Relaxed structures: I4/m Ti5Se4(110) on I4/mmm Li2CN2(100)

4 cells of Ti5Se4(110) on 3 of Li2CN2(100), with [1-13] along [001]; the film is strained by +1.6% and −1.6% in the plane and +0.1% along its normal. The learned potential PET-MAD placed the film on the substrate, for up to three pairs of terminations. DFT then relaxed up to 6 Å on each side of the interface, with the rest of the substrate held and the rest of the film rigid, and the same atoms of each slab alone.

The interface (30 C, 60 Li, 60 N, 32 Se and 40 Ti atoms), relaxed in r2SCAN+rVV10:
222
Lattice="0 8.7267 0 -10.9056 0 0 0 0 43.2" pbc="T T F"
Li -10.901 2.379 6.676
Li -7.266 2.379 6.676
Li -3.631 2.379 6.676
N -9.083 3.13 6.67
N -5.448 3.13 6.67
N -1.813 3.13 6.67
C -9.085 4.357 6.662
C -5.449 4.357 6.662
C -1.814 4.357 6.662
N -9.085 5.584 6.67
N -5.449 5.584 6.67
N -1.814 5.584 6.67
Li -10.904 6.348 6.667
Li -7.269 6.348 6.667
Li -3.633 6.348 6.667
N -10.904 1.221 8.423
N -7.269 1.221 8.423
N -3.633 1.221 8.423
Li -9.086 2.181 8.443
Li -5.451 2.181 8.443
Li -1.816 2.181 8.443
Li -9.085 6.538 8.441
Li -5.45 6.538 8.441
Li -1.815 6.538 8.441
N -10.903 7.496 8.42
N -7.268 7.496 8.42
N -3.633 7.496 8.42
C -10.904 8.722 8.425
C -7.269 8.722 8.425
C -3.634 8.722 8.425
Li -10.903 2.185 10.255
Li -7.267 2.185 10.255
Li -3.632 2.185 10.255
N -9.085 3.135 10.268
N -5.45 3.135 10.268
N -1.815 3.135 10.268
C -9.087 4.361 10.267
C -5.452 4.361 10.267
C -1.817 4.361 10.267
N -9.088 5.586 10.27
N -5.453 5.586 10.27
N -1.818 5.586 10.27
Li -7.271 6.541 10.256
Li -3.636 6.541 10.256
Li -0.001 6.541 10.256
C -7.27 0 12.078
C -3.635 0 12.078
C 0 0 12.078
N -7.27 1.23 12.078
N -3.635 1.23 12.078
N 0 1.23 12.078
Li -9.088 2.182 12.078
Li -5.453 2.182 12.078
Li -1.818 2.182 12.078
Li -9.088 6.545 12.078
Li -5.453 6.545 12.078
Li -1.818 6.545 12.078
N -7.27 7.496 12.078
N -3.635 7.496 12.078
N 0 7.496 12.078
Li -7.27 2.182 13.895
Li -3.635 2.182 13.895
Li 0 2.182 13.895
N -9.088 3.133 13.895
N -5.453 3.133 13.895
N -1.818 3.133 13.895
C -9.088 4.363 13.895
C -5.453 4.363 13.895
C -1.818 4.363 13.895
N -9.088 5.594 13.895
N -5.453 5.594 13.895
N -1.818 5.594 13.895
Li -7.27 6.545 13.895
Li -3.635 6.545 13.895
Li 0 6.545 13.895
C -7.27 0 15.713
C -3.635 0 15.713
C 0 0 15.713
N -7.27 1.23 15.713
N -3.635 1.23 15.713
N 0 1.23 15.713
Li -9.088 2.182 15.713
Li -5.453 2.182 15.713
Li -1.818 2.182 15.713
Li -9.088 6.545 15.713
Li -5.453 6.545 15.713
Li -1.818 6.545 15.713
N -7.27 7.496 15.713
N -3.635 7.496 15.713
N 0 7.496 15.713
Li -7.27 2.182 17.53
Li -3.635 2.182 17.53
Li 0 2.182 17.53
N -9.088 3.133 17.53
N -5.453 3.133 17.53
N -1.818 3.133 17.53
C -9.088 4.363 17.53
C -5.453 4.363 17.53
C -1.818 4.363 17.53
N -9.088 5.594 17.53
N -5.453 5.594 17.53
N -1.818 5.594 17.53
Li -7.27 6.545 17.53
Li -3.635 6.545 17.53
Li 0 6.545 17.53
C -3.636 0.055 19.319
N -10.852 1.131 19.264
N -3.603 1.28 19.312
Li -1.735 2.134 19.296
Li -5.435 2.218 19.347
Li -5.497 6.619 19.325
N -7.349 7.512 19.292
N -3.671 7.553 19.322
C -7.283 0.009 19.357
N -7.214 1.236 19.419
Li -9.051 2.136 19.382
Li -9.14 6.465 19.381
Li -1.868 6.54 19.361
N -0.025 7.408 19.449
C -10.89 8.633 19.358
Li -3.507 2.405 20.98
Li -10.891 1.974 21.103
N -1.601 3.151 21.088
N -5.356 3.32 21.094
C -1.815 4.356 21.122
Li -7.403 6.539 21.083
Li -3.734 6.68 21.138
C -5.446 4.542 21.164
N -2.033 5.568 21.155
N -5.535 5.765 21.235
Li -7.122 2.264 21.262
C -9.102 4.183 21.32
N -9.123 5.413 21.264
Li -0.091 6.32 21.27
N -9.076 2.95 21.361
N -7.575 7.84 22.506
N -0.12 0.635 22.604
N -3.456 1.399 22.61
C -7.129 0.203 22.801
C -3.582 0.214 22.798
Li -9.184 1.542 22.874
Li -5.094 2.437 22.926
Li -2.201 6.439 22.946
Li -5.612 6.904 22.934
Li -1.616 2.032 22.963
N -3.714 7.726 23.038
C -0.208 8.206 22.969
N -6.716 1.325 23.143
Li -9.098 6.602 23.113
N -0.27 7.002 23.309
Se -0.709 3.302 25.18
Se -3.361 5.328 25.182
Ti -0.822 5.946 25.288
Ti -3.663 7.901 25.337
Se -9.013 0.989 25.367
Ti -6.495 1.412 25.365
Se -6.196 7.523 25.364
Ti -9.1 3.574 25.565
Se -3.992 1.722 25.954
Se -6.614 3.917 25.973
Se -9.303 6.112 26.012
Se -1.268 8.373 26.02
Ti -2.579 3.65 27.028
Ti -10.803 1.538 27.083
Ti -5.251 5.819 27.054
Ti -8.02 8.028 27.097
Ti -8.023 2.18 27.522
Ti -10.764 4.38 27.482
Ti -2.557 6.523 27.457
Ti -5.292 8.712 27.514
Ti -2.611 0.692 27.911
Ti -5.276 2.836 27.902
Ti -8.005 5.016 27.917
Ti -10.772 7.218 27.869
Se -9.419 0.403 28.975
Se -1.235 2.606 28.982
Se -3.926 4.757 28.966
Se -6.652 6.922 28.978
Ti -1.471 5.112 29.645
Ti -6.944 0.746 29.657
Se -4.402 1.16 29.732
Ti -9.661 2.94 29.676
Se -7.108 3.34 29.73
Se -9.845 5.534 29.713
Ti -4.194 7.286 29.66
Se -1.671 7.708 29.705
Ti -4.979 0.389 32.11
Se -10.238 2.149 32.058
Ti -7.706 2.571 32.11
Se -2.059 4.33 32.058
Ti -10.432 4.753 32.11
Se -4.785 6.512 32.058
Ti -2.253 6.934 32.11
Se -7.512 8.694 32.058
Se -2.506 0.743 32.843
Se -5.232 2.924 32.843
Se -7.959 5.106 32.843
Se -10.685 7.288 32.843
Ti -9.312 0.488 33.864
Ti -1.133 2.67 33.864
Ti -3.86 4.851 33.864
Ti -6.586 7.033 33.864
Ti -6.608 1.139 34.272
Ti -9.335 3.321 34.272
Ti -1.155 5.502 34.272
Ti -3.882 7.684 34.272
Ti -3.89 1.813 34.771
Ti -6.616 3.995 34.771
Ti -9.342 6.177 34.771
Ti -1.163 8.358 34.771
Se -10.712 1.543 35.796
Se -2.533 3.724 35.796
Se -5.259 5.906 35.796
Se -7.986 8.088 35.796
Ti -8.229 1.899 36.246
Ti -0.05 4.081 36.246
Ti -2.776 6.263 36.246
Ti -5.503 8.444 36.246
Se -2.996 0.099 36.549
Se -5.723 2.281 36.549
Se -8.449 4.462 36.549
Se -0.27 6.644 36.549

The strained slab of I4/m Ti5Se4(110) alone (32 Se and 40 Ti atoms), relaxed in r2SCAN+rVV10:
72
Lattice="0 8.7267 0 -10.9056 0 0 0 0 25.6" pbc="T T F"
Se -8.9 1.042 7.149
Se -0.721 3.223 7.149
Se -3.447 5.405 7.149
Se -6.174 7.586 7.149
Ti -6.393 1.421 7.442
Ti -9.12 3.603 7.442
Ti -0.94 5.785 7.442
Ti -3.667 7.966 7.442
Se -3.913 1.764 7.887
Se -6.639 3.946 7.887
Se -9.366 6.128 7.887
Se -1.186 8.31 7.887
Ti -10.751 1.493 8.931
Ti -2.572 3.675 8.931
Ti -5.299 5.857 8.931
Ti -8.025 8.038 8.931
Ti -5.289 0.005 9.417
Ti -8.015 2.187 9.417
Ti -10.742 4.369 9.417
Ti -2.563 6.55 9.417
Ti -2.566 0.675 9.814
Ti -5.293 2.857 9.814
Ti -8.019 5.039 9.814
Ti -10.745 7.221 9.814
Se -9.396 0.406 10.85
Se -1.217 2.587 10.85
Se -3.943 4.769 10.85
Se -6.67 6.951 10.85
Ti -6.933 0.75 11.572
Se -4.391 1.167 11.637
Ti -9.659 2.932 11.572
Se -7.117 3.349 11.637
Ti -1.48 5.113 11.572
Se -9.844 5.531 11.637
Ti -4.206 7.295 11.572
Se -1.665 7.712 11.637
Se -10.273 2.105 13.949
Se -2.094 4.287 13.949
Se -4.82 6.468 13.949
Se -7.546 8.65 13.949
Ti -5.014 0.346 14.001
Ti -7.741 2.527 14.001
Ti -10.467 4.709 14.001
Ti -2.288 6.891 14.001
Se -2.541 0.699 14.733
Se -5.267 2.881 14.733
Se -7.994 5.063 14.733
Se -10.72 7.244 14.733
Ti -9.347 0.445 15.754
Ti -1.168 2.626 15.754
Ti -3.894 4.808 15.754
Ti -6.621 6.99 15.754
Ti -6.643 1.095 16.162
Ti -9.369 3.277 16.162
Ti -1.19 5.459 16.162
Ti -3.917 7.64 16.162
Ti -3.925 1.77 16.662
Ti -6.651 3.951 16.662
Ti -9.377 6.133 16.662
Ti -1.198 8.315 16.662
Se -10.747 1.499 17.686
Se -2.568 3.681 17.686
Se -5.294 5.862 17.686
Se -8.02 8.044 17.686
Ti -8.264 1.856 18.137
Ti -0.084 4.037 18.137
Ti -2.811 6.219 18.137
Ti -5.537 8.401 18.137
Se -3.031 0.056 18.439
Se -5.757 2.237 18.439
Se -8.484 4.419 18.439
Se -0.305 6.601 18.439
